Relaxed structures from a DFT study of these cases:
- MoF6 adsorbed on a full inhibitor layer of butylphosphonic acid (bound by BuPO3H2 + OH* → PC4H10O3* + H2O; 3.4 per nm²) on amorphous SiO2 with 4.1 OH per nm²
- the reaction [C4H9O3P]H* + MoF6 → [C4H9O3P]MoF5* + HF at a full inhibitor layer of butylphosphonic acid (bound by BuPO3H2 + OH* → PC4H10O3* + H2O; 3.4 per nm²) on amorphous SiO2 with 4.1 OH per nm²
- the reaction MoF6 → MoF5* + F* at a full inhibitor layer of butylphosphonic acid (bound by BuPO3H2 + OH* → PC4H10O3* + H2O; 3.4 per nm²) on amorphous SiO2 with 4.1 OH per nm²
- the reaction O-H* + MoF6 → O-MoF5* + HF at a full inhibitor layer of butylphosphonic acid (bound by BuPO3H2 + OH* → PC4H10O3* + H2O; 3.4 per nm²) on amorphous SiO2 with 4.1 OH per nm²
- MoF6 adsorbed on a full inhibitor layer of butylphosphonic acid (bound by BuPO3H2 + OH* → PC4H10O3* + H2O; 3.4 per nm²), less one molecule per cell, on amorphous SiO2 with 4.1 OH per nm²
- the reaction [C4H9O3P]H* + MoF6 → [C4H9O3P]MoF5* + HF at a full inhibitor layer of butylphosphonic acid (bound by BuPO3H2 + OH* → PC4H10O3* + H2O; 3.4 per nm²), less one molecule per cell, on amorphous SiO2 with 4.1 OH per nm²
- the reaction O-H* + MoF6 → O-MoF5* + HF at a full inhibitor layer of butylphosphonic acid (bound by BuPO3H2 + OH* → PC4H10O3* + H2O; 3.4 per nm²), less one molecule per cell, on amorphous SiO2 with 4.1 OH per nm²
- the reaction MoF6 → MoF5* + F* at a full inhibitor layer of butylphosphonic acid (bound by BuPO3H2 + OH* → PC4H10O3* + H2O; 3.4 per nm²), less one molecule per cell, on amorphous SiO2 with 4.1 OH per nm²

They can include metastable forms and reference structures, such as a clean host or a free molecule. Learned potentials proposed many of the starting structures, and made any amorphous part.

A slab (C20F5H56MoO70P5Si29), relaxed in r2SCAN+rVV10 with the first 34 atoms held:
186
Lattice="12.0481 0 0 -0.1842 12.0409 0 0 0 30" pbc="T T F"
H 6.495 8.504 6
H 1.397 2.37 6.221
H 5.891 4.253 6.189
H 11.44 11.547 6.236
O 0.269 11.591 6.618
O 0.771 2.226 6.933
O 8.161 3.645 7.092
H 10.633 4.226 7.212
Si 6.606 3.958 7.436
Si 6.571 8.685 7.449
Si 0.771 0.764 7.654
O 7.192 10.182 7.744
H 2.94 4.14 7.884
Si 9.444 3.98 8.027
O 5.941 2.668 8.148
O 7.549 7.546 8.092
O 5.076 8.57 8.086
O 2.237 0.405 8.21
O 6.488 5.182 8.481
O 9.145 0.083 8.704
O 11.695 0.874 8.784
O 9.067 5.368 8.81
O 3.884 10.753 8.875
O 9.703 2.679 8.951
Si 7.654 6.183 8.968
Si 7.948 10.878 9.001
Si 3.326 0.06 9.346
Si 10.2 1.178 9.301
Si 4.285 9.267 9.312
O 8.806 9.659 9.647
O 2.968 8.441 9.835
O 6.863 11.426 10.101
O 5.329 9.28 10.562
O 2.308 11.819 10.685
Si 2.989 4.31 9.34
O 2.963 5.902 9.516
O 4.469 1.169 9.665
Si 5.351 2.528 9.661
O 4.366 3.756 9.981
O 1.785 3.611 10.172
O 7.302 6.476 10.509
Si 2.829 7.043 10.623
O 6.52 2.667 10.795
O 10.342 1.089 10.898
Si 9.218 9.482 11.205
O 1.409 6.817 11.393
O 10.721 9.99 11.402
O 11.736 3.263 11.6
O 4.122 7.062 11.616
Si 1.302 3.327 11.696
O 9.028 7.974 11.733
Si 7.124 11.488 11.711
O 9.059 3.167 11.766
Si 10.463 2.332 11.944
Si 7.693 7.076 11.946
Si 4.993 8.409 11.932
O 7.932 0.885 12.027
Si 7.617 2.456 11.967
Si 2.02 0.321 12.125
O 8.212 10.379 12.09
O 2.002 1.949 12.224
O 0.328 11.862 12.292
O 6.433 7.95 12.522
O 1.7 4.577 12.687
Si 11.489 10.589 12.687
O 5.91 11.321 12.779
Si 1.185 6.114 12.852
O 4.031 9.289 12.895
O 8.072 5.887 12.955
O 0.419 9.373 13.13
O 2.76 11.654 13.253
O 10.736 1.721 13.394
O 7.093 2.813 13.483
O 11.737 6.074 13.528
H 5.79 4.243 13.673
O 1.934 7.182 13.843
O 10.43 11.137 13.783
O 5.384 5.102 13.891
Si 3.379 10.329 13.958
Si 1.161 8.555 14.311
Si 10.293 0.553 14.433
Si 5.941 11.376 14.422
O 9.434 4.278 14.515
Si 8.594 5.625 14.459
O 8.747 0.933 14.71
H 4.279 7.262 14.665
Si 7.459 1.886 14.807
O 9.601 6.872 14.895
O 2.282 9.558 14.883
O 6.225 0.85 14.961
Si 11.214 6.67 14.958
O 7.14 10.427 14.953
O 4.54 10.801 14.962
H 5.836 7.902 15.203
H 9.891 3.846 15.302
O -0.053 8.066 15.276
P 5.696 5.559 15.376
O 7.291 5.717 15.441
C 5.027 7.215 15.462
O 11.246 0.719 15.728
H 8.653 8.131 15.881
O 7.561 2.875 16.074
H 1.471 2.425 16.204
O 11.519 5.737 16.277
P 7.938 10.141 16.317
O 9.278 10.743 16.313
H 1.399 12.019 16.348
O 10.643 3.082 16.433
O 5.202 4.624 16.406
O 7.943 8.558 16.396
H 4.063 8.631 16.726
C 4.369 7.581 16.797
P 11.34 1.836 16.852
H 3.451 7.004 16.909
H 3.737 1.157 16.973
C 1.06 1.927 17.089
C 1.688 0.538 17.281
H 5.447 3.339 17.385
H 10.824 8.156 17.398
H 5.891 10.094 17.525
H 6.637 11.699 17.481
H 7.65 5.077 17.633
P 0.111 6.209 17.65
O 1.564 6.369 17.617
C 6.838 10.633 17.631
H 3.362 11.593 17.643
C 3.157 0.576 17.698
P 7.441 2.724 17.662
H 1.256 2.576 17.942
O 5.898 2.611 17.901
H 6.181 7.899 17.934
C 5.219 7.392 18.048
H 0.931 12.029 18.036
O 10.763 1.228 18.167
H 9.759 1.315 18.219
O 8.163 1.54 18.183
H 5.44 6.328 18.173
C 7.992 4.294 18.313
H 9.086 4.283 18.29
C 11.191 7.595 18.262
H 0.832 8.882 18.615
O 11.764 4.988 18.653
H 10.822 10.275 18.696
H 10.311 7.202 18.782
C 7.459 10.435 19.014
H 8.453 10.89 19.022
C 3.378 1.123 19.102
H 3.118 2.181 19.173
C -0.051 8.537 19.161
H 4.225 8.958 19.174
H 7.596 9.364 19.209
C 4.488 7.901 19.283
H 4.423 1.033 19.395
H 3.559 7.347 19.435
H 7.474 6.692 19.57
C 11.147 9.729 19.589
H 6.36 4.489 19.71
C 7.452 4.552 19.723
H 2.767 0.584 19.83
H 6.72 0.092 19.923
H 0.318 8.001 20.04
F 0.682 2.849 20.059
H 10.236 9.363 20.076
H 5.601 10.653 20.084
H 0.778 11.008 20.085
C 6.617 11.06 20.119
C 7.87 5.922 20.242
H 8.959 6.006 20.201
H 5.098 7.803 20.184
F 10.304 3.615 20.408
H 7.803 3.774 20.407
Mo 11.937 4.459 20.43
F 1.539 5.264 20.483
C -0.157 10.662 20.533
H 11.294 11.545 20.765
F 11.126 6.036 20.959
H 0.093 10.16 21.47
C 7.224 10.823 21.493
H 8.233 11.24 21.549
H 6.313 6.094 21.741
C 7.4 6.175 21.666
H 7.294 9.754 21.712
H 7.687 7.17 22.01
F 0.065 4.106 22.226
H 6.628 11.285 22.282
H 7.835 5.447 22.355

A slab (C16F6H48MoO68P4Si29), relaxed in r2SCAN+rVV10 with the first 34 atoms held:
172
Lattice="12.0481 0 0 -0.1842 12.0409 0 0 0 30" pbc="T T F"
H 6.495 8.504 6
H 1.397 2.37 6.221
H 5.891 4.253 6.189
H 11.44 11.547 6.236
O 0.269 11.591 6.618
O 0.771 2.226 6.933
O 8.161 3.645 7.092
H 10.633 4.226 7.212
Si 6.606 3.958 7.436
Si 6.571 8.685 7.449
Si 0.771 0.764 7.654
O 7.192 10.182 7.744
H 2.94 4.14 7.884
Si 9.444 3.98 8.027
O 5.941 2.668 8.148
O 7.549 7.546 8.092
O 5.076 8.57 8.086
O 2.237 0.405 8.21
O 6.488 5.182 8.481
O 9.145 0.083 8.704
O 11.695 0.874 8.784
O 9.067 5.368 8.81
O 3.884 10.753 8.875
O 9.703 2.679 8.951
Si 7.654 6.183 8.968
Si 7.948 10.878 9.001
Si 3.326 0.06 9.346
Si 10.2 1.178 9.301
Si 4.285 9.267 9.312
O 8.806 9.659 9.647
O 2.968 8.441 9.835
O 6.863 11.426 10.101
O 5.329 9.28 10.562
O 2.308 11.819 10.685
Si 2.995 4.301 9.329
O 3.005 5.898 9.453
O 4.472 1.165 9.663
Si 5.352 2.526 9.657
O 4.361 3.747 9.984
O 1.784 3.617 10.162
O 7.314 6.461 10.525
Si 2.848 7.021 10.571
O 6.541 2.691 10.755
O 10.33 1.092 10.907
Si 9.201 9.482 11.213
O 1.411 6.796 11.283
O 10.705 9.982 11.443
O 11.73 3.258 11.575
O 4.135 7.03 11.572
Si 1.296 3.321 11.683
Si 7.103 11.492 11.714
O 9.054 3.171 11.793
O 8.992 7.978 11.756
Si 10.457 2.344 11.943
Si 4.959 8.401 11.909
O 7.881 0.904 12.019
Si 7.589 2.484 11.967
Si 7.676 7.062 11.973
Si 2.008 0.301 12.132
O 8.212 10.399 12.086
O 1.98 1.936 12.217
O 0.31 11.848 12.312
O 6.385 7.921 12.549
O 1.67 4.586 12.659
Si 1.157 6.134 12.746
Si 11.448 10.599 12.735
O 5.89 11.259 12.761
O 3.98 9.254 12.862
O 7.988 5.913 13.054
O 0.337 9.388 13.244
O 11.673 6.198 13.299
O 2.735 11.616 13.262
O 10.767 1.772 13.424
O 7.032 2.88 13.444
O 1.926 7.172 13.744
O 10.369 11.194 13.81
Si 3.369 10.287 13.958
H 5.669 7.199 14.185
Si 1.159 8.501 14.323
Si 10.184 0.63 14.396
Si 5.94 11.358 14.415
O 8.636 1.007 14.608
O 9.257 4.198 14.627
Si 8.554 5.649 14.551
Si 7.316 1.934 14.741
O 6.103 0.875 14.836
Si 11.261 6.587 14.843
O 5.126 6.756 14.859
O 9.667 6.788 14.908
O 2.292 9.495 14.889
O 4.555 10.723 14.938
O 7.176 10.501 14.989
O 0.018 7.919 15.321
H 9.677 3.953 15.471
O 7.317 5.761 15.588
O 11.788 5.335 15.739
H 7.721 10.856 15.709
O 10.857 0.692 15.876
O 7.383 2.793 16.127
P 5.946 6.31 16.14
H 1.217 11.514 16.089
H 6.849 8.465 16.374
H 1.556 3.062 16.629
H 3.518 0.74 16.654
H 2.155 4.717 16.666
H 1.061 0.957 16.942
O 5.179 5.296 16.892
O 10.831 3.531 17.025
H 11.099 10.194 16.965
P 11.909 4.624 17.137
C 6.38 7.76 17.072
H 4.366 8.551 17.092
C 1.335 12.012 17.059
H 5.131 3.77 17.187
C 1.534 3.993 17.205
O 8.722 11.734 17.165
P 10.345 0.258 17.324
C 2.994 0.127 17.389
O 5.223 2.785 17.41
H 3.306 11.197 17.421
H 8.055 0.276 17.497
P 6.724 2.391 17.531
H 10.717 2.627 17.635
H 5.751 10.482 17.609
F 9.343 5.88 17.652
O 6.888 0.925 17.785
H 7.147 7.446 17.785
F 10.766 7.803 17.779
C 5.195 8.409 17.793
C 11.171 10.91 17.792
C 0.583 11.227 18.127
O 10.449 1.458 18.219
O 11.757 5.604 18.273
H 1.093 10.274 18.303
H 3.131 0.603 18.365
C 5.566 9.758 18.409
H 3.079 3.38 18.538
H 7.423 4.449 18.502
C 2.071 3.794 18.627
H 4.841 7.724 18.57
H 10.669 10.435 18.641
H 8.544 3.126 18.836
C 7.485 3.395 18.784
H 7.689 9.465 18.81
H 1.033 1.942 18.973
H 4.697 10.136 18.955
H 2.167 4.772 19.106
H 0.62 11.773 19.075
Mo 10.174 6.692 19.153
C 6.769 9.713 19.341
C 1.221 2.88 19.5
F 8.375 6.682 19.64
H 0.24 3.336 19.676
H 6.923 10.685 19.813
F 9.878 8.386 19.877
F 10.057 5.041 19.998
C 6.781 3.125 20.124
H 5.743 3.468 20.06
H 6.637 8.968 20.131
H 6.741 2.045 20.301
F 11.606 6.872 20.301
H 2.857 2.103 20.692
C 1.891 2.594 20.837
H 7.52 4.876 21.13
C 7.466 3.799 21.306
H 8.501 3.449 21.369
H 2.07 3.519 21.389
H 1.275 1.947 21.461
C 6.736 3.515 22.611
H 5.709 3.885 22.576
H 6.694 2.442 22.812
H 7.233 3.993 23.457

A slab (C16F6H48MoO68P4Si29), relaxed in r2SCAN+rVV10 with the first 34 atoms held:
172
Lattice="12.0481 0 0 -0.1842 12.0409 0 0 0 30" pbc="T T F"
H 6.495 8.504 6
H 1.397 2.37 6.221
H 5.891 4.253 6.189
H 11.44 11.547 6.236
O 0.269 11.591 6.618
O 0.771 2.226 6.933
O 8.161 3.645 7.092
H 10.633 4.226 7.212
Si 6.606 3.958 7.436
Si 6.571 8.685 7.449
Si 0.771 0.764 7.654
O 7.192 10.182 7.744
H 2.94 4.14 7.884
Si 9.444 3.98 8.027
O 5.941 2.668 8.148
O 7.549 7.546 8.092
O 5.076 8.57 8.086
O 2.237 0.405 8.21
O 6.488 5.182 8.481
O 9.145 0.083 8.704
O 11.695 0.874 8.784
O 9.067 5.368 8.81
O 3.884 10.753 8.875
O 9.703 2.679 8.951
Si 7.654 6.183 8.968
Si 7.948 10.878 9.001
Si 3.326 0.06 9.346
Si 10.2 1.178 9.301
Si 4.285 9.267 9.312
O 8.806 9.659 9.647
O 2.968 8.441 9.835
O 6.863 11.426 10.101
O 5.329 9.28 10.562
O 2.308 11.819 10.685
Si 2.99 4.297 9.331
O 2.976 5.891 9.48
O 4.468 1.168 9.664
Si 5.347 2.528 9.651
O 4.36 3.75 9.983
O 1.786 3.585 10.154
O 7.317 6.47 10.515
Si 2.86 7.029 10.589
O 6.544 2.69 10.736
O 10.336 1.103 10.908
Si 9.22 9.491 11.21
O 1.427 6.823 11.328
O 10.715 10.005 11.474
O 11.732 3.273 11.574
O 4.156 7.026 11.58
Si 1.301 3.302 11.677
O 9.035 7.979 11.73
Si 7.11 11.484 11.715
O 9.04 3.175 11.797
Si 10.453 2.362 11.937
Si 7.694 7.095 11.948
Si 4.993 8.396 11.922
O 7.876 0.903 12.014
Si 7.576 2.48 11.955
Si 2.02 0.282 12.144
O 8.233 10.406 12.087
O 1.975 1.917 12.223
O 0.333 11.815 12.362
O 6.445 7.985 12.502
O 1.707 4.57 12.644
Si 1.175 6.106 12.762
Si 11.431 10.601 12.792
O 5.916 11.237 12.782
O 3.974 9.235 12.854
O 8.024 5.929 12.999
O 11.699 6.128 13.339
O 0.26 9.353 13.342
O 2.757 11.594 13.269
O 10.77 1.802 13.417
O 6.959 2.862 13.413
O 1.935 7.134 13.796
O 10.367 11.239 13.861
Si 3.379 10.256 13.96
Si 10.177 0.693 14.414
Si 1.137 8.464 14.373
Si 5.952 11.335 14.434
Si 8.501 5.638 14.507
O 8.619 1.057 14.598
O 9.089 4.149 14.619
Si 7.274 1.937 14.714
H 4.129 6.54 14.774
O 5.024 6.902 14.832
O 6.083 0.857 14.852
Si 11.277 6.476 14.885
O 2.294 9.459 14.893
O 4.573 10.673 14.943
O 9.68 6.688 14.966
O 7.202 10.543 15.069
O 0.03 7.819 15.385
O 7.216 5.863 15.487
H 9.4 4.001 15.563
O 11.819 5.252 15.824
H 7.727 10.964 15.774
O 10.835 0.834 15.897
H 1.271 11.667 15.897
O 7.264 2.803 16.109
P 5.861 6.378 16.079
H 6.746 8.534 16.292
H 11.065 10.228 16.404
H 3.575 0.622 16.783
O 5.124 5.337 16.835
C 6.329 7.817 17.01
C 1.355 11.915 16.962
H 1.109 0.87 17.074
O 9.85 4.237 17.06
H 4.992 3.82 17.21
P 11.292 4.576 17.168
H 4.333 8.627 17.163
O 8.702 11.885 17.211
P 10.356 0.165 17.27
O 0.188 3.338 17.301
H 3.281 10.974 17.274
C 11.149 10.707 17.386
C 2.816 11.955 17.382
P 6.634 2.533 17.524
O 5.123 2.847 17.46
H 7.664 0.592 17.717
H 11.765 2.562 17.699
H 7.149 7.502 17.663
H 1.062 9.928 17.722
H 5.8 10.508 17.653
H 1.654 6.039 17.779
C 5.195 8.452 17.817
C 0.567 10.904 17.789
O 6.752 1.046 17.89
H 11.138 6.69 18.123
H 10.638 10.057 18.1
H 7.403 4.61 18.218
O 10.791 1.229 18.292
H 3.09 0.218 18.428
C 11.647 5.774 18.446
C 5.618 9.779 18.449
H 4.87 7.75 18.592
H 8.507 3.336 18.676
C 7.451 3.61 18.661
C 1.089 6.03 18.719
H 7.745 9.43 18.781
H 0.608 11.199 18.841
H 4.775 10.17 19.025
H 3.769 5.308 19.085
H 1.191 7.034 19.142
H 1.62 4.014 19.265
C 6.845 9.684 19.346
H 11.138 5.433 19.351
C 1.703 5.019 19.683
H 7.042 10.64 19.834
F 8.865 1.128 19.896
F 10.663 3.09 19.859
H 5.764 3.799 20.007
C 3.16 5.332 19.992
F 0.401 1.487 20.072
C 6.837 3.592 20.062
H 6.709 8.928 20.126
F 10.415 11.517 20.075
Mo 10.639 1.306 20.446
H 3.265 6.325 20.439
H 6.954 2.598 20.5
H 7.367 5.623 20.517
H 1.118 5.018 20.609
H 3.571 4.607 20.697
H 8.592 4.442 20.959
C 7.514 4.627 20.954
F 9.745 2.177 21.819
F 11.382 0.594 21.981
C 6.978 4.597 22.377
H 5.9 4.779 22.396
H 7.162 3.625 22.838
H 7.455 5.356 22.998

A slab (C16F6H48MoO68P4Si29), relaxed in r2SCAN+rVV10 with the first 34 atoms held:
172
Lattice="12.0481 0 0 -0.1842 12.0409 0 0 0 30" pbc="T T F"
H 6.495 8.504 6
H 1.397 2.37 6.221
H 5.891 4.253 6.189
H 11.44 11.547 6.236
O 0.269 11.591 6.618
O 0.771 2.226 6.933
O 8.161 3.645 7.092
H 10.633 4.226 7.212
Si 6.606 3.958 7.436
Si 6.571 8.685 7.449
Si 0.771 0.764 7.654
O 7.192 10.182 7.744
H 2.94 4.14 7.884
Si 9.444 3.98 8.027
O 5.941 2.668 8.148
O 7.549 7.546 8.092
O 5.076 8.57 8.086
O 2.237 0.405 8.21
O 6.488 5.182 8.481
O 9.145 0.083 8.704
O 11.695 0.874 8.784
O 9.067 5.368 8.81
O 3.884 10.753 8.875
O 9.703 2.679 8.951
Si 7.654 6.183 8.968
Si 7.948 10.878 9.001
Si 3.326 0.06 9.346
Si 10.2 1.178 9.301
Si 4.285 9.267 9.312
O 8.806 9.659 9.647
O 2.968 8.441 9.835
O 6.863 11.426 10.101
O 5.329 9.28 10.562
O 2.308 11.819 10.685
Si 2.99 4.305 9.332
O 2.996 5.898 9.477
O 4.471 1.166 9.666
Si 5.349 2.529 9.654
O 4.354 3.745 9.984
O 1.779 3.619 10.169
O 7.316 6.465 10.515
Si 2.866 7.031 10.59
O 6.538 2.705 10.75
O 10.324 1.092 10.91
Si 9.22 9.48 11.206
O 1.431 6.823 11.32
O 10.724 9.985 11.432
O 11.723 3.255 11.579
O 4.154 7.033 11.59
Si 1.289 3.317 11.686
O 9.026 7.972 11.736
Si 7.11 11.476 11.715
O 9.045 3.164 11.824
Si 10.452 2.339 11.95
Si 4.992 8.404 11.926
O 7.856 0.902 12.011
Si 7.574 2.481 11.967
Si 7.686 7.084 11.953
Si 2.015 0.3 12.134
O 8.248 10.414 12.084
O 1.982 1.936 12.221
O 0.318 11.849 12.317
O 6.445 7.989 12.5
O 1.649 4.585 12.672
Si 11.461 10.594 12.729
Si 1.139 6.133 12.758
O 3.966 9.253 12.846
O 5.92 11.216 12.784
O 7.992 5.903 13.003
O 0.356 9.378 13.228
O 11.65 6.236 13.284
O 2.736 11.613 13.272
O 10.774 1.771 13.432
O 6.989 2.855 13.444
O 1.926 7.132 13.804
O 10.392 11.189 13.818
Si 3.368 10.273 13.953
Si 1.144 8.495 14.332
Si 10.18 0.623 14.39
Si 5.951 11.302 14.437
Si 8.46 5.732 14.539
O 8.626 0.998 14.562
H 4.038 6.652 14.644
Si 7.293 1.89 14.716
O 9.081 4.263 14.753
Si 11.2 6.613 14.826
O 4.947 6.968 14.754
O 6.095 0.826 14.86
O 9.609 6.844 14.872
O 2.292 9.476 14.891
O 4.552 10.687 14.947
O 7.177 10.478 15.067
O -0.02 7.936 15.312
O 7.145 5.998 15.465
H 9.535 4.046 15.594
O 11.697 5.353 15.712
H 7.706 10.878 15.783
O 10.801 0.694 15.896
P 5.719 6.352 15.998
O 7.34 2.723 16.13
H 1.132 11.421 16.15
H 1.979 4.658 16.64
O 4.98 5.186 16.55
H 6.398 8.519 16.585
H 3.441 0.611 16.745
H 1.349 3.017 16.658
H 0.994 0.887 16.972
O 10.643 3.562 17.041
H 5.01 3.796 17.049
H 10.976 10.154 16.982
P 11.721 4.612 17.115
O 8.577 11.817 17.138
C 1.236 11.932 17.114
C 1.347 3.965 17.204
C 5.999 7.671 17.153
P 10.2 0.202 17.288
H 3.966 8.411 17.285
O 5.139 2.827 17.379
C 2.893 0.016 17.477
P 6.637 2.502 17.519
H 3.186 11.076 17.525
F 9.21 5.975 17.573
H 7.595 0.52 17.681
H 10.536 2.321 17.789
H 6.794 7.327 17.823
F 10.676 7.856 17.791
C 11.028 10.876 17.804
O 6.731 1.029 17.947
C 4.759 8.062 17.957
O 10.393 1.398 18.248
H 7.512 4.575 18.161
O 11.613 5.644 18.232
C 0.434 11.184 18.174
H 0.918 10.226 18.385
H 3.017 0.495 18.452
H 2.905 3.377 18.534
H 4.371 7.177 18.472
H 5.339 10.074 18.454
C 7.471 3.59 18.634
C 1.899 3.797 18.622
H 10.507 10.402 18.641
H 8.506 3.238 18.678
H 0.898 1.942 19.042
C 5.08 9.148 18.98
H 2.004 4.785 19.08
Mo 10.059 6.698 19.115
H 0.455 11.75 19.111
H 3.013 9.656 19.411
C 1.064 2.906 19.53
H 4.835 4.236 19.482
H 5.974 8.853 19.541
F 8.249 6.687 19.598
H 0.074 3.351 19.68
H 5.928 5.588 19.716
F 9.884 5.012 19.903
F 9.767 8.374 19.888
C 3.929 9.391 19.944
C 6.851 3.682 20.036
C 5.643 4.609 20.117
F 11.453 6.811 20.319
H 6.589 2.685 20.404
H 3.718 8.495 20.532
H 4.154 10.202 20.638
H 7.633 4.061 20.699
H 2.715 2.226 20.758
C 1.734 2.694 20.88
H 1.883 3.646 21.394
H 1.135 2.054 21.529
C 5.141 4.767 21.545
H 4.274 5.428 21.59
H 4.845 3.804 21.967
H 5.918 5.188 22.187

A slab (C16H48O68P4Si29), relaxed in r2SCAN+rVV10 with the first 34 atoms held:
165
Lattice="12.0481 0 0 -0.1842 12.0409 0 0 0 30" pbc="T T F"
H 6.495 8.504 6
H 1.397 2.37 6.221
H 5.891 4.253 6.189
H 11.44 11.547 6.236
O 0.269 11.591 6.618
O 0.771 2.226 6.933
O 8.161 3.645 7.092
H 10.633 4.226 7.212
Si 6.606 3.958 7.436
Si 6.571 8.685 7.449
Si 0.771 0.764 7.654
O 7.192 10.182 7.744
H 2.94 4.14 7.884
Si 9.444 3.98 8.027
O 5.941 2.668 8.148
O 7.549 7.546 8.092
O 5.076 8.57 8.086
O 2.237 0.405 8.21
O 6.488 5.182 8.481
O 9.145 0.083 8.704
O 11.695 0.874 8.784
O 9.067 5.368 8.81
O 3.884 10.753 8.875
O 9.703 2.679 8.951
Si 7.654 6.183 8.968
Si 7.948 10.878 9.001
Si 3.326 0.06 9.346
Si 10.2 1.178 9.301
Si 4.285 9.267 9.312
O 8.806 9.659 9.647
O 2.968 8.441 9.835
O 6.863 11.426 10.101
O 5.329 9.28 10.562
O 2.308 11.819 10.685
Si 2.995 4.301 9.333
O 3.003 5.896 9.475
O 4.47 1.164 9.664
Si 5.35 2.523 9.654
O 4.36 3.742 9.986
O 1.784 3.616 10.169
O 7.321 6.461 10.519
Si 2.867 7.029 10.585
O 6.537 2.674 10.755
O 10.329 1.091 10.907
Si 9.215 9.479 11.207
O 1.428 6.824 11.307
O 10.715 9.992 11.438
O 11.721 3.258 11.575
O 4.153 7.031 11.588
Si 1.287 3.319 11.685
O 9.032 7.969 11.735
Si 7.108 11.478 11.715
O 9.04 3.167 11.793
Si 10.446 2.345 11.939
Si 4.994 8.4 11.925
O 7.886 0.89 12.029
Si 7.58 2.468 11.967
Si 7.691 7.083 11.955
Si 2.012 0.299 12.135
O 8.225 10.392 12.085
O 1.976 1.936 12.225
O 0.316 11.846 12.328
O 6.445 7.982 12.5
O 1.646 4.592 12.664
Si 1.135 6.141 12.747
Si 11.445 10.6 12.739
O 5.903 11.247 12.775
O 3.976 9.246 12.856
O 8.009 5.915 13.015
O 11.644 6.253 13.268
O 0.326 9.382 13.259
O 2.738 11.609 13.267
O 10.747 1.779 13.422
O 7.003 2.849 13.441
O 1.915 7.143 13.792
O 10.362 11.198 13.81
Si 3.371 10.271 13.954
Si 1.138 8.496 14.342
Si 10.178 0.636 14.397
Si 5.943 11.333 14.428
Si 8.518 5.659 14.521
O 8.63 1.007 14.643
O 9.182 4.195 14.623
Si 7.296 1.919 14.747
H 4.17 6.458 14.686
Si 11.245 6.575 14.835
O 5.057 6.832 14.776
O 6.097 0.847 14.869
O 2.291 9.479 14.893
O 4.556 10.694 14.944
O 9.647 6.761 14.95
O 7.174 10.487 15.03
O -0.012 7.918 15.338
H 9.682 3.951 15.424
O 7.241 5.826 15.519
O 11.81 5.303 15.658
H 7.747 10.871 15.711
O 10.877 0.707 15.862
H 1.321 11.702 15.95
O 7.323 2.816 16.104
P 5.85 6.319 16.056
H 6.615 8.525 16.306
H 3.538 1.026 16.533
H 1.521 3.235 16.831
O 5.098 5.264 16.774
H 11.263 10.232 16.82
C 1.601 0.122 16.94
H 1.079 1.081 16.874
O 10.791 3.546 16.908
H 2.038 4.912 16.876
C 6.245 7.769 17.008
P 11.77 4.763 17.167
H 4.227 8.532 17.184
O 8.81 11.69 17.205
P 10.438 0.246 17.322
C 3.067 0.365 17.263
H 5.182 3.786 17.308
H 3.448 11.473 17.267
C 1.411 4.172 17.385
H 10.754 2.742 17.536
H 8.214 0.262 17.561
P 6.854 2.479 17.593
O 5.342 2.852 17.651
H 7.085 7.498 17.658
C 11.326 10.906 17.682
C 5.078 8.307 17.837
O 7.066 1.043 17.931
H 5.652 10.382 17.901
C 0.733 11.286 17.985
H 7.886 4.568 18.099
O 11.314 5.764 18.137
H 1.296 10.354 18.098
H 3.182 0.83 18.246
O 10.55 1.408 18.246
H 4.745 7.53 18.533
H 10.884 10.367 18.524
C 7.799 3.605 18.611
C 5.47 9.565 18.606
H 8.802 3.176 18.654
H 2.924 3.734 18.825
C 1.867 4.019 18.836
H 0.773 11.792 18.955
H 1.047 2.046 19.072
H 6.421 9.391 19.121
H 3.436 10.087 19.146
H 1.802 4.991 19.334
H 5.356 4.695 19.409
C 1.073 2.989 19.626
C 4.412 9.974 19.62
H 0.032 3.316 19.713
H 6.624 5.829 19.822
C 7.213 3.777 20.022
C 6.164 4.88 20.121
H 4.662 10.926 20.091
H 6.788 2.829 20.368
H 4.311 9.221 20.405
H 8.034 4.006 20.705
H 2.676 2.371 20.945
C 1.654 2.754 21.012
C 5.589 5.003 21.524
H 1.062 2.031 21.574
H 1.685 3.682 21.587
H 4.851 5.805 21.583
H 5.094 4.076 21.824
H 6.371 5.213 22.256
